Relaxed point defects in La2GaN3 (C2/c)

Each is one defect in a periodic cell, named by the atoms that it adds and removes. Nearby atoms may have rearranged, and its site needn't be the most stable one. Unless it was free, the lattice is the bulk crystal's, which may come from another functional.

Ga in place of one La atom (Ga13La23N36, charge -1, atomic moments summing to 0.6 μB), loosely relaxed in r2SCAN:
72
Lattice="-8.5699 -5.4662 -0.004 -8.5699 5.4662 -0.004 0.7349 0 -11.9702" pbc="T T T"
N -6.563 -4.304 -11.558
N -9.418 1.089 -11.643
N -3.786 1.093 -11.623
La -9.234 -4.307 -11.086
La -6.371 1.196 -11.113
La -12.06 1.146 -11.016
N -8.893 -1.939 -10.414
N -3.198 -1.945 -10.409
N -6.041 3.529 -10.449
La -12.134 -2.264 -10.175
La -9.276 3.217 -10.162
La -6.458 -2.239 -10.066
Ga -14.94 -0.034 -10.01
Ga -9.233 -0.019 -10.027
Ga -3.544 -0.019 -10.018
N -10.845 -0.054 -8.972
N -13.704 1.058 -8.959
N -7.981 1.091 -8.992
N -2.281 1.086 -8.997
N -8.019 5.352 -9.043
N -5.126 -0.099 -8.941
Ga -12.45 -0.03 -7.9
Ga -6.743 0.005 -7.914
Ga -1.027 -0.015 -7.944
La -3.855 -2.266 -7.768
La -6.674 3.2 -7.758
La -9.581 -2.262 -7.72
N -9.961 3.523 -7.585
N -12.761 -1.958 -7.547
N -7.112 -1.915 -7.537
La -6.785 -4.331 -6.865
La -9.626 1.168 -6.888
La -3.875 1.153 -6.852
N -9.389 -4.368 -6.347
N -12.279 1.1 -6.305
N -6.56 1.12 -6.315
N -6.888 4.361 -5.666
N -9.822 -1.079 -5.631
N -4.071 -1.094 -5.637
La -12.439 -1.2 -5.058
La -6.784 -1.132 -5.054
La -9.73 4.314 -5.092
N -6.536 -3.524 -4.576
N -9.304 1.982 -4.467
N -3.52 1.931 -4.401
La -6.868 2.308 -4.168
Ga -9.702 0.091 -4.061
La -12.665 2.239 -4.148
La -9.39 -3.216 -3.995
Ga -3.924 0.026 -4.019
Ga -15.383 0.066 -4.022
N -8.498 5.248 -3.118
N -14.111 -1.037 -2.988
N -8.466 -0.947 -3.025
N -5.553 0.14 -3.026
N -11.311 0.245 -3.009
N -2.763 -1.143 -2.93
Ga -7.131 -0.042 -1.972
Ga -1.464 -0.009 -1.96
Ga -12.866 0.027 -1.911
La -9.894 2.265 -1.817
La -4.264 2.257 -1.827
N -10.404 -3.563 -1.589
N -13.349 1.914 -1.452
N -7.453 1.928 -1.532
Ga -6.763 -3.177 -1.132
La -7.185 4.444 -0.961
La -9.941 -1.2 -0.911
La -4.329 -1.17 -0.889
N -6.89 -1.222 -0.379
N -12.596 -1.104 -0.335
N -9.759 4.401 -0.333
